Relaxed surfaces of Zr8ON2 (C2/m)

Miller indices refer to the conventional cell with roughly a = 10.3 Å, b = 7.7 Å, c = 4.9 Å, beta = 91.3°. A slab's termination, or an adsorbate's site, needn't be the most stable one. Unless it was free, the lattice is the bulk crystal's, which may come from another functional.

A (001) slab with Cl added as an adsorbate (ClN8O4Zr32), relaxed in r2SCAN with the first 23 atoms held:
45
Lattice="6.4207 0 0 -2.7838 12.3156 0 0 0 24.7572" pbc="T T F"
O -2.709 12.294 6.48
Zr -0.218 1.818 7.407
Zr 2.213 11.147 7.392
Zr -0.985 11.583 7.423
N 5.026 3.686 7.489
Zr 0.426 4.933 7.457
Zr 3.773 5.462 7.541
Zr 1.588 8.064 7.455
N 0.367 9.844 7.487
Zr 3.171 2.417 7.723
Zr -1.476 8.53 7.713
Zr 4.479 0.571 9.899
Zr 1.316 1.072 9.856
N 3.114 2.348 9.917
Zr 1.912 4.213 9.899
Zr -0.157 6.729 9.897
Zr 3.102 7.259 9.881
N -1.51 8.507 9.933
Zr 3.711 10.364 9.889
Zr 5.032 3.673 9.973
Zr 0.392 9.835 9.958
O 1.717 6.093 11.135
O 3.565 12.251 11.122
Zr 3.043 2.348 12.276
N 4.956 3.679 12.331
Zr 3.585 5.455 12.338
Zr -1.534 8.487 12.287
N 0.367 9.843 12.321
Zr -0.249 1.819 12.373
Zr 0.326 4.965 12.391
Zr 1.585 7.99 12.366
Zr 2.166 11.117 12.4
Zr -0.995 11.617 12.372
Zr 4.892 3.644 14.512
Zr 0.31 9.79 14.507
N 3.055 2.348 14.716
N -1.52 8.459 14.738
Zr 4.306 0.6 14.766
Zr 1.272 1.105 14.836
Zr 1.852 4.196 14.836
Zr -0.149 6.739 14.828
Zr 3.682 10.205 14.818
Zr 3.075 7.137 14.857
O 1.561 6.024 15.782
Cl 3.314 12.149 16.549

A (001) slab with Cl added as an adsorbate (ClN8O4Zr32), relaxed in r2SCAN with the first 23 atoms held:
45
Lattice="6.4207 0 0 -2.7838 12.3156 0 0 0 24.7572" pbc="T T F"
O -2.709 12.294 6.48
Zr -0.218 1.818 7.407
Zr 2.213 11.147 7.392
Zr -0.985 11.583 7.423
N 5.026 3.686 7.489
Zr 0.426 4.933 7.457
Zr 3.773 5.462 7.541
Zr 1.588 8.064 7.455
N 0.367 9.844 7.487
Zr 3.171 2.417 7.723
Zr -1.476 8.53 7.713
Zr 4.479 0.571 9.899
Zr 1.316 1.072 9.856
N 3.114 2.348 9.917
Zr 1.912 4.213 9.899
Zr -0.157 6.729 9.897
Zr 3.102 7.259 9.881
N -1.51 8.507 9.933
Zr 3.711 10.364 9.889
Zr 5.032 3.673 9.973
Zr 0.392 9.835 9.958
O 1.717 6.093 11.135
O 3.565 12.251 11.122
Zr -0.254 1.822 12.346
Zr 3.046 2.337 12.271
N 4.953 3.676 12.343
Zr 3.573 5.439 12.328
Zr -1.516 8.486 12.296
N 0.363 9.839 12.35
Zr 0.317 4.979 12.401
Zr 1.603 7.997 12.389
Zr 2.156 11.112 12.4
Zr -0.997 11.615 12.353
Zr 4.889 3.626 14.529
Zr 0.3 9.821 14.572
Zr 1.218 1.071 14.742
N 3.033 2.322 14.717
N -1.494 8.461 14.73
Zr 4.238 0.556 14.794
Zr 1.849 4.167 14.836
Zr -0.108 6.749 14.839
Zr 3.136 7.071 14.837
Zr 3.617 10.141 14.819
O 1.594 6.01 15.783
Cl 1.787 10.938 16.571
